Relaxed point defects in DyTaO4 (C2/c)

Each is one defect in a periodic cell, named by the atoms that it adds and removes. Nearby atoms may have rearranged, and its site needn't be the most stable one. Unless it was free, the lattice is the bulk crystal's, which may come from another functional.

Dy in place of one O atom (Dy11O39Ta10, charge -3), loosely relaxed in r2SCAN:
60
Lattice="7.1812 5.4729 3.8276 7.1812 -5.4729 3.8276 3.1009 5.4729 -7.6693" pbc="T T T"
O 3.915 5.087 -6.602
O 5.503 3.189 -5.186
O 5.909 5.783 -4.894
Dy 7.586 4.075 -4.797
Ta 4.099 4.382 -4.818
O 2.73 3.146 -4.481
O 7.271 2.29 -3.314
O 10.938 7.725 -3.322
Ta 5.951 1.008 -3.018
Ta 9.596 6.495 -2.918
Dy 9.399 1.448 -2.834
O 7.646 5.139 -2.784
O 4.578 2.291 -2.616
O 8.086 7.813 -2.604
O 11.416 2.201 -2.352
O 9.057 3.119 -1.305
Dy 4.466 3.986 -1.158
O 6.03 0.361 -1.13
O 9.595 5.754 -1.073
Dy 7.818 -1.471 -0.98
Ta 7.793 4.478 -0.97
O 12.901 5.723 -0.99
O 2.486 0.34 -0.865
Ta 14.965 4.379 -0.945
O 6.104 5.842 -0.884
O 9.543 0.293 -0.848
Dy 11.026 3.917 -0.721
O 6.464 3.2 -0.611
O 13.365 3.188 -0.611
O 4.142 2.238 0.465
O 11.017 2.239 0.693
O 4.486 -0.34 0.824
O 11.451 -0.342 0.79
Dy 6.189 1.458 0.88
Dy 13.227 1.512 0.892
O 7.96 5.189 0.854
O 14.827 5.221 0.885
O 7.897 -0.237 1.013
Ta 2.647 1.043 0.96
Ta 9.601 1.004 1.019
Dy 9.589 7.04 1.048
O 11.302 5.18 1.091
O 8.316 2.325 1.322
O 5.997 3.173 2.365
O 12.887 3.203 2.502
O 9.381 -2.21 2.61
O 9.869 0.355 2.809
O 6.031 0.432 2.886
Dy 8.027 4.041 2.854
Ta 11.526 4.43 2.869
Ta 7.714 -0.917 2.974
O 10.13 3.228 3.219
O 6.527 -2.274 3.385
O 14.7 2.33 4.406
Dy 9.953 1.576 4.749
O 11.669 -0.204 4.827
Ta 13.317 1.069 4.821
Dy 9.846 -1.614 4.869
O 12.008 2.384 5.177
O 13.589 0.37 6.639

Dy in place of one O atom (Dy11O39Ta10, charge +2, atomic moments summing to 0.9 μB), loosely relaxed in r2SCAN:
60
Lattice="7.1812 5.4729 3.8276 7.1812 -5.4729 3.8276 3.1009 5.4729 -7.6693" pbc="T T T"
O 3.99 5.102 -6.597
O 5.498 3.202 -5.14
O 5.928 5.782 -4.891
Ta 4.071 4.384 -4.785
Dy 7.547 4.027 -4.745
O 2.694 3.165 -4.48
O 7.309 2.293 -3.237
O 10.882 7.685 -3.242
Ta 5.932 1.078 -2.986
Ta 9.439 6.571 -2.922
Dy 9.431 1.443 -2.846
O 7.643 5.167 -2.764
O 4.57 2.327 -2.628
O 8.055 7.816 -2.624
O 11.579 2.237 -2.481
O 9.127 3.146 -1.303
Dy 4.492 4.029 -1.176
O 6.058 0.382 -1.148
O 9.65 5.804 -1.149
Dy 7.817 -1.418 -1.002
Ta 7.8 4.418 -0.974
O 12.906 5.793 -0.976
O 2.498 0.329 -0.853
Ta 14.937 4.339 -0.902
O 9.584 0.342 -0.827
O 6.051 5.864 -0.836
O 13.348 3.273 -0.693
Dy 11.059 3.96 -0.654
O 6.439 3.193 -0.595
O 3.97 2.301 0.597
O 11.017 2.277 0.73
O 4.467 -0.309 0.843
O 11.463 -0.306 0.812
O 8.006 5.188 0.802
O 14.926 5.182 0.836
O 7.854 -0.222 0.93
Dy 6.174 1.473 0.902
Dy 13.14 1.491 0.928
Ta 2.661 0.95 0.962
Ta 9.61 1.043 1.044
Dy 9.642 6.978 0.968
O 11.307 5.199 1.111
O 8.279 2.316 1.328
O 12.922 3.207 2.511
O 9.392 -2.21 2.575
Ta 7.732 -1.198 2.639
O 5.964 3.091 2.558
Dy 8.045 4.033 2.825
O 9.807 0.326 2.854
Ta 11.55 4.412 2.87
O 6.263 0.269 2.961
O 6.477 -2.401 3.242
O 10.127 3.24 3.216
O 14.738 2.393 4.539
Dy 9.714 -1.431 4.739
Ta 13.371 1.119 4.804
Dy 9.913 1.683 4.768
O 11.684 -0.379 4.929
O 11.987 2.33 5.114
O 13.524 0.304 6.585

Dy in place of one O atom (Dy11O39Ta10, charge +4, atomic moments summing to 0.8 μB), loosely relaxed in r2SCAN:
60
Lattice="7.1812 5.4729 3.8276 7.1812 -5.4729 3.8276 3.1009 5.4729 -7.6693" pbc="T T T"
O 3.998 5.135 -6.586
O 5.499 3.224 -5.127
O 5.907 5.802 -4.865
Ta 4.059 4.386 -4.775
Dy 7.541 4.048 -4.698
O 2.666 3.166 -4.508
O 7.299 2.287 -3.243
O 10.918 7.683 -3.243
Ta 5.917 1.074 -3.024
Ta 9.4 6.667 -2.973
Dy 9.419 1.436 -2.837
O 7.599 5.214 -2.743
O 8.009 7.891 -2.687
O 4.578 2.338 -2.649
O 11.575 2.289 -2.483
O 9.174 3.162 -1.304
O 9.751 5.773 -1.313
O 6.05 0.397 -1.179
Dy 4.551 4.002 -1.201
Dy 7.808 -1.374 -1.074
Ta 7.84 4.419 -0.991
O 12.755 5.787 -0.994
Ta 14.958 4.266 -0.905
O 2.509 0.336 -0.829
O 9.582 0.362 -0.808
O 6.022 5.879 -0.781
O 13.344 3.279 -0.75
O 6.475 3.206 -0.59
Dy 11.103 3.91 -0.562
O 3.929 2.367 0.606
O 8.073 5.248 0.748
O 11.436 -0.309 0.837
O 11.011 2.264 0.798
O 14.919 5.183 0.781
O 7.564 -2.978 0.891
O 4.471 -0.252 0.88
O 7.803 -0.219 0.861
Dy 6.185 1.473 0.888
Dy 9.687 6.969 0.944
Ta 2.655 0.945 0.988
Dy 13.119 1.478 0.976
Ta 9.597 1.023 1.067
O 11.278 5.188 1.138
O 8.289 2.315 1.319
Ta 7.72 -1.405 2.392
O 9.46 -2.259 2.538
O 5.992 3.018 2.595
O 12.932 3.216 2.551
Dy 8.086 4.032 2.821
O 9.688 0.262 2.901
Ta 11.561 4.435 2.908
O 6.403 0.174 3.031
O 10.151 3.246 3.237
O 6.464 -2.412 3.293
Dy 9.64 -1.449 4.652
Ta 13.372 1.122 4.835
Dy 9.948 1.71 4.803
O 11.598 -0.402 4.977
O 12.016 2.342 5.147
O 13.526 0.243 6.557

Dy in place of one O atom (Dy11O39Ta10, charge -2, atomic moments summing to 0.8 μB), loosely relaxed in r2SCAN:
60
Lattice="7.1812 5.4729 3.8276 7.1812 -5.4729 3.8276 3.1009 5.4729 -7.6693" pbc="T T T"
O 3.91 5.094 -6.603
O 5.506 3.203 -5.186
O 5.909 5.796 -4.896
Dy 7.582 4.063 -4.792
Ta 4.097 4.393 -4.819
O 2.723 3.166 -4.484
O 7.27 2.282 -3.312
O 10.92 7.701 -3.266
Ta 5.947 1.003 -3.017
Ta 9.507 6.547 -2.928
Dy 9.395 1.441 -2.841
O 7.662 5.161 -2.792
O 4.591 2.294 -2.623
O 8.073 7.798 -2.581
O 11.412 2.222 -2.376
O 9.058 3.133 -1.327
Dy 4.484 3.982 -1.152
O 6.045 0.371 -1.13
O 9.624 5.791 -1.112
Dy 7.806 -1.442 -0.974
Ta 14.94 4.37 -0.968
Ta 7.795 4.477 -0.971
O 12.888 5.726 -1.001
O 2.499 0.346 -0.851
O 6.097 5.847 -0.881
O 9.542 0.314 -0.837
Dy 11.025 3.915 -0.713
O 6.475 3.203 -0.581
O 13.35 3.184 -0.614
O 4.14 2.273 0.497
O 10.999 2.244 0.71
O 4.504 -0.319 0.838
O 11.448 -0.328 0.799
O 7.989 5.196 0.845
Dy 6.188 1.467 0.89
Dy 13.168 1.508 0.899
O 14.829 5.197 0.86
O 7.901 -0.251 1.004
Ta 9.6 0.995 1.035
Ta 2.647 1.07 0.964
Dy 9.618 7.018 1.018
O 11.303 5.183 1.097
O 8.311 2.31 1.346
O 5.991 3.136 2.435
O 12.883 3.215 2.503
O 9.392 -2.257 2.569
O 9.824 0.307 2.838
Ta 7.77 -1.035 2.897
O 6.135 0.379 2.919
Dy 8.03 4.042 2.855
Ta 11.522 4.44 2.885
O 10.125 3.232 3.228
O 6.518 -2.326 3.341
O 14.714 2.341 4.406
Dy 9.818 -1.563 4.844
O 11.68 -0.195 4.834
Ta 13.337 1.086 4.812
Dy 9.968 1.596 4.756
O 12.015 2.394 5.155
O 13.562 0.349 6.615

Dy in place of one Ta atom (Dy11O40Ta9, charge -1, atomic moments summing to 0.8 μB), loosely relaxed in r2SCAN:
60
Lattice="7.1812 5.4729 3.8276 7.1812 -5.4729 3.8276 3.1009 5.4729 -7.6693" pbc="T T T"
O 3.993 5.168 -6.584
O 5.558 3.179 -5.114
O 5.941 5.834 -4.937
Dy 7.669 4.061 -4.795
Ta 4.109 4.321 -4.838
O 2.707 3.088 -4.585
O 7.368 2.318 -3.234
O 11.105 7.97 -3.213
O 11.382 5.131 -3.035
Ta 5.968 1.137 -2.902
Dy 9.46 1.43 -2.887
Dy 9.46 6.684 -2.887
O 7.538 5.132 -2.741
O 4.552 2.314 -2.562
O 7.816 7.972 -2.565
O 11.552 2.317 -2.541
O 9.179 3.122 -1.339
O 6.134 0.368 -1.107
Dy 7.769 -1.42 -0.966
Dy 4.32 4.021 -0.967
Dy 11.251 4.061 -0.98
Ta 7.841 4.383 -0.991
O 9.555 5.672 -0.959
O 9.499 0.305 -0.873
Ta 14.812 4.32 -0.937
O 2.505 0.368 -0.826
O 5.925 5.839 -0.819
O 12.979 5.834 -0.837
O 13.363 3.178 -0.663
O 6.417 3.19 -0.607
O 4.085 2.314 0.629
O 11.025 2.287 0.556
O 11.421 -0.394 0.763
O 4.469 -0.322 0.817
O 7.87 5.133 0.838
O 14.928 5.169 0.809
Ta 9.641 1.075 0.928
Dy 6.181 1.425 0.948
Dy 9.639 6.898 0.946
Ta 2.67 1.137 0.969
Dy 13.083 1.445 0.961
O 7.95 -0.339 1.055
O 11.351 5.152 1.077
O 8.266 2.296 1.298
O 9.403 -2.282 2.5
O 5.933 3.088 2.649
O 12.857 3.183 2.572
O 9.895 0.366 2.714
Ta 7.98 -1.09 2.884
O 6.264 0.198 2.854
Dy 8.052 4.053 2.86
Ta 11.501 4.406 2.861
O 10.146 3.182 3.149
O 6.642 -2.352 3.232
O 14.735 2.296 4.424
Ta 13.36 1.075 4.796
Dy 9.918 1.445 4.762
O 11.58 -0.394 4.96
O 11.975 2.286 5.167
O 13.504 0.305 6.596

Ta in place of one O atom (Dy10O39Ta11, charge +1), loosely relaxed in r2SCAN:
60
Lattice="7.1812 5.4729 3.8276 7.1812 -5.4729 3.8276 3.1009 5.4729 -7.6693" pbc="T T T"
O 3.916 5.125 -6.622
O 5.501 3.224 -5.165
O 5.913 5.857 -4.928
Dy 7.551 4.054 -4.781
Ta 4.087 4.409 -4.839
O 2.71 3.181 -4.501
O 7.329 2.339 -3.195
O 10.875 7.706 -3.243
Ta 5.971 1.114 -2.878
Dy 9.426 1.456 -2.851
Ta 9.406 6.636 -2.905
O 7.615 5.195 -2.755
O 7.999 7.865 -2.663
O 4.562 2.323 -2.617
O 11.476 2.271 -2.471
O 9.159 3.185 -1.301
Dy 4.525 3.998 -1.169
O 6.138 0.342 -1.088
O 9.634 5.838 -1.147
Ta 7.825 4.426 -0.977
Dy 7.816 -1.399 -0.947
O 2.499 0.306 -0.854
O 13.325 3.277 -0.926
Ta 14.9 4.38 -0.912
O 9.55 0.371 -0.817
Dy 11.121 4.03 -0.756
O 5.988 5.835 -0.826
O 12.98 5.857 -0.806
O 6.499 3.172 -0.602
O 4.169 2.303 0.488
O 11.021 2.283 0.681
O 4.496 -0.327 0.834
O 11.467 -0.308 0.788
O 7.995 5.184 0.808
O 14.958 5.155 0.845
Ta 2.69 1.081 0.911
Dy 6.222 1.452 0.926
Dy 13.104 1.476 0.919
O 7.953 -0.275 1.033
Dy 9.656 6.961 0.978
Ta 9.642 1.007 1.051
O 11.328 5.175 1.139
O 8.311 2.285 1.368
O 5.952 3.155 2.544
O 12.917 3.181 2.519
O 9.361 -2.354 2.612
Dy 8.063 4.027 2.843
Ta 7.792 -1.102 2.873
O 9.85 0.198 2.864
Ta 11.515 4.362 2.898
O 6.213 0.336 2.996
O 10.123 3.165 3.238
O 6.49 -2.35 3.279
O 14.742 2.358 4.471
Ta 9.714 -1.698 4.574
Ta 13.363 1.158 4.766
Dy 9.866 1.507 4.834
O 11.439 -0.406 4.944
O 11.951 2.313 5.116
O 13.437 0.326 6.53

Ta in place of one O atom (Dy10O39Ta11, charge +3), loosely relaxed in r2SCAN:
60
Lattice="7.1812 5.4729 3.8276 7.1812 -5.4729 3.8276 3.1009 5.4729 -7.6693" pbc="T T T"
O 3.968 5.139 -6.597
O 5.488 3.246 -5.123
O 5.891 5.819 -4.877
Ta 4.052 4.409 -4.782
Dy 7.551 4.034 -4.714
O 2.68 3.174 -4.501
O 7.333 2.331 -3.164
O 10.859 7.709 -3.248
Ta 5.972 1.095 -2.898
Ta 9.374 6.658 -2.917
Dy 9.438 1.456 -2.844
O 7.608 5.204 -2.731
O 7.982 7.888 -2.696
O 4.576 2.316 -2.63
O 11.623 2.295 -2.632
O 9.19 3.186 -1.325
Dy 4.565 3.978 -1.193
O 9.682 5.839 -1.202
O 6.088 0.341 -1.082
Dy 7.804 -1.387 -0.982
O 13.319 3.306 -0.958
Ta 7.839 4.405 -0.966
O 2.514 0.272 -0.853
Ta 14.892 4.371 -0.912
O 12.971 5.874 -0.854
O 9.58 0.386 -0.794
Dy 11.15 4.022 -0.768
O 6.019 5.855 -0.791
O 6.495 3.169 -0.552
O 3.966 2.287 0.558
O 11.015 2.277 0.69
O 7.583 -3.01 0.792
O 11.428 -0.305 0.844
O 8.038 5.22 0.786
O 14.952 5.169 0.839
O 4.451 -0.331 0.863
Dy 6.206 1.443 0.943
Dy 9.689 6.938 0.948
O 7.91 -0.239 0.975
Ta 2.674 0.925 0.954
Dy 13.093 1.473 0.965
Ta 9.635 1.028 1.086
O 11.345 5.162 1.12
O 8.293 2.291 1.363
O 5.924 3.127 2.526
O 9.439 -2.32 2.568
O 12.928 3.165 2.553
Ta 7.784 -1.27 2.657
Dy 8.047 4.023 2.818
Ta 11.532 4.368 2.882
O 6.32 0.241 3.038
O 9.743 0.19 2.963
O 10.126 3.171 3.214
O 6.466 -2.412 3.259
Ta 9.756 -1.536 4.493
Ta 13.389 1.199 4.784
O 11.414 -0.409 4.916
Dy 9.876 1.651 4.854
O 11.958 2.325 5.128
O 13.437 0.299 6.509

Ta in place of one O atom (Dy10O39Ta11, charge +5), loosely relaxed in r2SCAN:
60
Lattice="7.1812 5.4729 3.8276 7.1812 -5.4729 3.8276 3.1009 5.4729 -7.6693" pbc="T T T"
O 4.016 5.01 -6.578
O 5.523 3.142 -5.138
O 6.006 5.689 -4.856
Dy 7.608 3.971 -4.706
Ta 4.083 4.268 -4.743
O 2.641 3.118 -4.538
O 10.875 7.708 -3.252
O 7.385 2.388 -3.122
Ta 5.958 1.212 -2.859
Ta 9.348 6.747 -2.861
Dy 9.447 1.468 -2.84
O 7.964 8.017 -2.799
O 4.536 2.448 -2.673
O 7.638 5.262 -2.693
O 11.671 2.08 -2.471
O 9.219 3.202 -1.292
Dy 4.495 4.185 -1.246
O 9.693 5.893 -1.168
O 6.057 0.372 -1.107
Ta 7.799 4.374 -0.975
Dy 7.81 -1.347 -0.946
O 2.407 0.213 -0.918
O 13.282 3.296 -0.9
O 9.575 0.349 -0.84
Ta 14.924 4.434 -0.79
O 13.091 5.844 -0.77
O 6.377 3.205 -0.65
Dy 11.09 4.157 -0.676
O 3.933 2.067 0.48
O 11.053 2.431 0.718
O 7.974 5.241 0.749
O 7.637 -2.982 0.803
O 4.424 -0.439 0.813
O 11.454 -0.225 0.754
Ta 2.656 0.551 0.947
Ta 9.63 1.181 0.928
Dy 6.183 1.466 0.909
Dy 13.114 1.496 0.913
O 15.02 5.241 0.917
O 7.832 -0.209 0.998
Dy 9.67 6.962 0.972
O 11.328 5.254 1.132
O 8.224 2.393 1.188
O 5.859 3.151 2.479
O 12.971 3.149 2.559
Ta 7.879 -1.046 2.747
O 9.727 0.403 2.688
O 9.498 -2.177 2.798
Dy 8.01 3.965 2.765
Ta 11.534 4.287 2.806
O 13.125 0.432 3.039
O 6.368 0.301 3.108
O 10.107 3.156 3.208
O 6.651 -2.324 3.27
Ta 9.86 -2.028 4.79
Ta 13.449 1.236 4.759
Dy 9.877 1.503 4.767
O 11.229 -0.634 4.888
O 11.954 2.253 5.149
O 13.354 0.296 6.495

Ta in place of one O atom (Dy10O39Ta11, charge +7), loosely relaxed in r2SCAN:
60
Lattice="7.1812 5.4729 3.8276 7.1812 -5.4729 3.8276 3.1009 5.4729 -7.6693" pbc="T T T"
O 4.05 5.013 -6.617
O 5.463 3.193 -5.091
O 5.889 5.729 -4.83
Dy 7.541 3.974 -4.692
Ta 4.057 4.396 -4.732
O 2.697 3.183 -4.461
O 10.826 7.713 -3.3
Dy 9.46 1.419 -3.052
O 7.432 2.347 -3.09
Ta 9.376 6.629 -2.954
Ta 6.019 1.155 -2.823
O 11.656 2.131 -2.667
O 7.68 5.134 -2.698
O 8.014 7.846 -2.663
O 4.629 2.418 -2.623
Dy 4.679 4.148 -1.299
O 9.715 5.834 -1.209
O 6.155 0.314 -1.081
O 9.571 0.377 -1.082
O 13.329 3.344 -1.072
Dy 7.864 -1.351 -1.028
O 9.314 3.021 -0.993
Ta 14.937 4.537 -1.001
O 2.453 0.187 -0.925
Ta 7.898 4.409 -0.92
O 6.075 5.89 -0.833
O 13.063 5.88 -0.796
Dy 11.237 4.27 -0.699
O 6.517 3.212 -0.574
Ta 9.664 1.515 0.449
O 3.944 2.118 0.439
O 11.205 2.581 0.744
O 8.033 5.348 0.741
O 4.397 -0.449 0.809
O 11.171 -0.036 0.849
O 15.012 5.156 0.781
O 7.687 -2.795 0.948
Ta 2.676 0.593 0.916
Dy 6.18 1.448 0.917
Dy 13.166 1.506 0.939
O 8.043 -0.133 0.96
Dy 9.74 6.998 0.966
O 11.408 5.251 1.173
O 8.256 2.323 1.34
Ta 7.781 -1.165 2.535
O 5.832 3.169 2.483
O 9.606 -1.962 2.637
O 13.022 3.054 2.76
Dy 8.012 3.977 2.784
Ta 11.538 4.213 2.827
O 6.29 0.233 2.944
O 6.526 -2.363 3.172
O 10.12 3.062 3.189
O 8.436 -0.557 4.413
Ta 9.844 -1.96 4.637
O 11.23 -0.543 4.7
Ta 13.452 1.4 4.657
Dy 9.782 1.585 4.906
O 11.902 2.254 5.14
O 13.368 0.357 6.342

Ta in place of one O atom (Dy10O39Ta11, charge -1), loosely relaxed in r2SCAN:
60
Lattice="7.1812 5.4729 3.8276 7.1812 -5.4729 3.8276 3.1009 5.4729 -7.6693" pbc="T T T"
O 3.932 5.091 -6.618
O 5.52 3.186 -5.176
O 5.936 5.786 -4.913
Dy 7.624 4.051 -4.792
Ta 4.108 4.359 -4.839
O 2.712 3.162 -4.476
O 7.311 2.292 -3.287
O 10.901 7.724 -3.251
Ta 5.962 1.044 -2.964
Dy 9.406 1.445 -2.876
Ta 9.472 6.6 -2.903
O 7.632 5.151 -2.78
O 4.579 2.305 -2.618
O 8.005 7.8 -2.555
O 11.437 2.219 -2.407
O 9.091 3.144 -1.306
Dy 4.443 4.049 -1.168
O 6.084 0.363 -1.117
O 9.605 5.818 -1.093
Dy 7.8 -1.416 -0.955
Ta 7.786 4.442 -0.986
Ta 14.899 4.385 -1.013
O 2.486 0.337 -0.873
O 9.501 0.318 -0.882
O 12.925 5.77 -0.935
O 6.06 5.859 -0.883
Dy 11.048 3.995 -0.766
O 13.317 3.19 -0.685
O 6.436 3.206 -0.641
O 4.178 2.219 0.52
O 11.002 2.295 0.66
O 4.5 -0.365 0.827
O 11.442 -0.312 0.756
O 7.963 5.178 0.82
O 14.837 5.167 0.833
Dy 6.215 1.435 0.912
Dy 13.134 1.502 0.889
Ta 2.654 1.033 0.955
Ta 9.581 1.061 0.952
Dy 9.64 6.996 1.013
O 7.93 -0.283 1.076
O 11.322 5.183 1.098
O 8.269 2.352 1.283
O 5.954 3.144 2.483
O 12.882 3.186 2.538
O 9.855 0.434 2.733
O 9.48 -2.237 2.79
Dy 8.03 4.037 2.836
Ta 11.504 4.395 2.877
O 6.165 0.402 2.953
Ta 7.905 -0.922 3.098
O 10.103 3.215 3.23
O 6.614 -2.238 3.37
O 14.735 2.334 4.476
Dy 9.903 1.481 4.75
O 11.556 -0.322 4.774
Ta 13.352 1.117 4.758
Ta 9.907 -1.821 4.905
O 11.98 2.314 5.161
O 13.489 0.349 6.558

Ta in place of one O atom (Dy10O39Ta11, charge -3), loosely relaxed in r2SCAN:
60
Lattice="7.1812 5.4729 3.8276 7.1812 -5.4729 3.8276 3.1009 5.4729 -7.6693" pbc="T T T"
O 4.02 5.124 -6.609
O 5.557 3.115 -5.078
Dy 7.658 3.923 -5
O 5.9 5.765 -4.953
Ta 4.117 4.302 -4.84
O 2.693 3.083 -4.657
O 7.429 2.326 -3.202
O 11.089 7.836 -3.199
Ta 6.002 1.168 -2.905
Dy 9.493 1.342 -2.941
O 11.388 5.077 -2.916
Ta 9.426 6.998 -2.925
Ta 9.407 4.391 -2.787
O 7.492 5.181 -2.801
O 4.581 2.331 -2.583
O 11.535 2.286 -2.515
O 7.807 7.877 -2.53
O 9.534 5.935 -1.214
O 6.084 0.406 -1.132
Dy 7.742 -1.424 -1.002
O 9.514 0.239 -0.923
Dy 4.313 3.998 -0.948
Ta 14.825 4.285 -0.911
O 2.551 0.39 -0.793
Dy 11.323 3.959 -0.76
Ta 7.517 4.608 -0.848
O 13.018 5.778 -0.788
O 13.386 3.108 -0.666
O 6.38 3.155 -0.462
O 10.941 2.215 0.572
O 4.072 2.3 0.668
O 11.397 -0.463 0.753
O 4.526 -0.31 0.819
O 14.913 5.157 0.831
O 7.609 -0.334 0.923
Dy 12.982 1.4 0.946
Dy 9.661 6.922 0.904
Ta 9.435 0.906 0.973
Ta 2.654 1.133 0.993
Dy 6.16 1.423 0.992
O 8.191 5.152 0.989
O 11.285 5.2 1.09
O 8.223 2.257 1.436
O 9.447 -2.316 2.4
O 12.836 3.239 2.462
Ta 8.274 -0.884 2.774
O 5.947 3.006 2.808
O 10.026 0.322 2.852
O 12.876 0.364 2.917
Dy 8.081 4.011 2.896
Ta 11.486 4.432 2.861
O 6.279 0.345 3.085
O 6.649 -2.325 3.22
O 10.154 3.217 3.266
O 14.769 2.302 4.323
Ta 13.561 0.954 4.742
Dy 9.981 1.37 4.815
O 11.557 -0.509 4.999
O 12.009 2.175 5.128
O 13.484 0.183 6.61

Ta in place of one O atom (Dy10O39Ta11, charge +2, atomic moments summing to 0.8 μB), loosely relaxed in r2SCAN:
60
Lattice="7.1812 5.4729 3.8276 7.1812 -5.4729 3.8276 3.1009 5.4729 -7.6693" pbc="T T T"
O 3.965 5.127 -6.604
O 5.496 3.217 -5.137
O 5.92 5.823 -4.906
Ta 4.073 4.392 -4.807
Dy 7.551 4.027 -4.748
O 2.693 3.17 -4.502
O 7.345 2.343 -3.164
O 10.864 7.705 -3.247
Ta 5.975 1.123 -2.865
Dy 9.444 1.453 -2.85
Ta 9.39 6.642 -2.903
O 7.622 5.195 -2.742
O 7.996 7.874 -2.679
O 4.562 2.33 -2.611
O 11.579 2.276 -2.554
O 9.185 3.184 -1.311
Dy 4.519 4.009 -1.168
O 9.654 5.841 -1.163
O 6.11 0.337 -1.075
Dy 7.811 -1.395 -0.966
Ta 7.828 4.402 -0.971
O 13.32 3.298 -0.936
Ta 14.891 4.386 -0.906
O 2.499 0.29 -0.846
O 9.573 0.373 -0.815
O 6.001 5.84 -0.816
O 13.002 5.87 -0.794
Dy 11.137 4.044 -0.745
O 6.48 3.168 -0.584
O 4.05 2.287 0.529
O 11.027 2.287 0.681
O 4.462 -0.337 0.848
O 11.458 -0.305 0.805
O 8.012 5.191 0.796
Ta 2.696 0.983 0.939
Dy 6.206 1.458 0.935
Dy 13.104 1.473 0.939
O 14.971 5.168 0.852
O 7.925 -0.242 0.99
Dy 9.665 6.951 0.966
Ta 9.641 1.03 1.051
O 11.33 5.178 1.143
O 8.297 2.297 1.35
O 5.931 3.146 2.533
O 12.924 3.17 2.526
O 9.375 -2.323 2.589
Ta 7.774 -1.161 2.747
Dy 8.048 4.018 2.832
O 9.805 0.212 2.874
Ta 11.522 4.351 2.888
O 6.255 0.292 3.012
O 10.12 3.163 3.225
O 6.49 -2.386 3.256
Ta 9.703 -1.571 4.536
O 14.75 2.392 4.512
Ta 13.374 1.17 4.77
Dy 9.866 1.55 4.846
O 11.439 -0.413 4.933
O 11.953 2.312 5.117
O 13.443 0.314 6.523

Ta in place of one O atom (Dy10O39Ta11, charge +4, atomic moments summing to 0.8 μB), loosely relaxed in r2SCAN:
60
Lattice="7.1812 5.4729 3.8276 7.1812 -5.4729 3.8276 3.1009 5.4729 -7.6693" pbc="T T T"
O 4.014 5.073 -6.596
O 5.506 3.165 -5.138
O 5.974 5.716 -4.862
Ta 4.081 4.329 -4.776
Dy 7.57 3.978 -4.703
O 2.674 3.141 -4.504
O 10.861 7.707 -3.258
O 7.379 2.355 -3.136
Ta 5.967 1.167 -2.864
Dy 9.45 1.446 -2.855
Ta 9.37 6.683 -2.871
O 7.635 5.214 -2.695
O 7.987 7.92 -2.702
O 4.561 2.394 -2.627
O 11.651 2.151 -2.518
O 9.212 3.178 -1.292
Dy 4.508 4.122 -1.224
O 9.707 5.86 -1.168
O 6.081 0.358 -1.092
Dy 7.826 -1.361 -0.973
Ta 7.824 4.371 -0.958
O 2.463 0.242 -0.889
O 13.313 3.276 -0.873
Ta 14.874 4.408 -0.861
O 9.586 0.351 -0.846
O 13.041 5.863 -0.796
Dy 11.126 4.087 -0.67
O 6.408 3.198 -0.619
O 3.93 2.163 0.563
O 11.054 2.366 0.72
O 7.638 -2.962 0.806
O 4.447 -0.4 0.839
O 11.464 -0.265 0.774
O 8.005 5.25 0.763
Dy 6.175 1.476 0.922
Dy 13.115 1.484 0.928
O 14.995 5.194 0.868
O 7.855 -0.188 0.959
Ta 2.702 0.708 0.953
Ta 9.618 1.144 0.964
Dy 9.693 6.956 0.963
O 11.349 5.224 1.146
O 8.241 2.387 1.236
O 5.876 3.158 2.504
O 12.965 3.149 2.569
O 9.468 -2.216 2.698
Ta 7.817 -1.129 2.668
O 9.759 0.372 2.723
Dy 8.018 4.003 2.79
Ta 11.542 4.312 2.846
O 6.345 0.266 3.072
O 13.142 0.413 3.055
O 6.577 -2.371 3.241
O 10.11 3.173 3.211
Ta 9.71 -1.822 4.686
Ta 13.443 1.25 4.764
Dy 9.864 1.553 4.776
O 11.213 -0.565 4.882
O 11.946 2.275 5.13
O 13.376 0.309 6.474

Ta in place of one O atom (Dy10O39Ta11, charge +6, atomic moments summing to 0.9 μB), loosely relaxed in r2SCAN:
60
Lattice="7.1812 5.4729 3.8276 7.1812 -5.4729 3.8276 3.1009 5.4729 -7.6693" pbc="T T T"
O 4.047 5.025 -6.617
O 5.461 3.193 -5.069
O 5.872 5.734 -4.832
Dy 7.54 3.991 -4.703
Ta 4.056 4.404 -4.743
O 2.698 3.183 -4.454
O 10.822 7.749 -3.279
Dy 9.472 1.429 -3.053
O 7.42 2.338 -3.111
Ta 9.395 6.626 -2.958
Ta 6.016 1.133 -2.836
O 11.655 2.156 -2.713
O 7.686 5.129 -2.708
O 4.619 2.381 -2.603
O 8.024 7.832 -2.647
Dy 4.635 4.101 -1.264
O 9.725 5.806 -1.223
O 6.151 0.312 -1.08
O 9.556 0.366 -1.089
Dy 7.852 -1.37 -1.03
O 9.293 2.998 -1.004
O 13.384 3.314 -0.987
Ta 14.935 4.506 -0.984
O 2.484 0.206 -0.918
Ta 7.887 4.396 -0.932
O 6.075 5.867 -0.839
O 13.041 5.872 -0.812
Dy 11.252 4.197 -0.74
O 6.509 3.199 -0.582
Ta 9.642 1.487 0.453
O 3.963 2.133 0.533
O 11.187 2.534 0.725
O 8.039 5.317 0.737
O 4.399 -0.447 0.813
O 15.004 5.164 0.79
O 7.658 -2.838 0.917
O 11.156 -0.067 0.859
Ta 2.677 0.675 0.921
Dy 6.159 1.455 0.926
Dy 13.165 1.499 0.937
O 8.046 -0.139 0.952
Dy 9.734 6.974 0.951
O 11.415 5.215 1.148
O 8.248 2.32 1.343
Ta 7.796 -1.163 2.537
O 5.879 3.184 2.48
O 9.561 -2.002 2.613
O 13.004 3.06 2.725
Dy 8.027 3.994 2.786
Ta 11.534 4.234 2.834
O 6.266 0.258 2.937
O 6.524 -2.333 3.189
O 10.122 3.064 3.181
O 8.456 -0.418 4.318
Ta 9.855 -1.842 4.654
O 11.296 -0.462 4.748
Ta 13.435 1.355 4.671
Dy 9.786 1.615 4.91
O 11.913 2.269 5.146
O 13.411 0.362 6.374
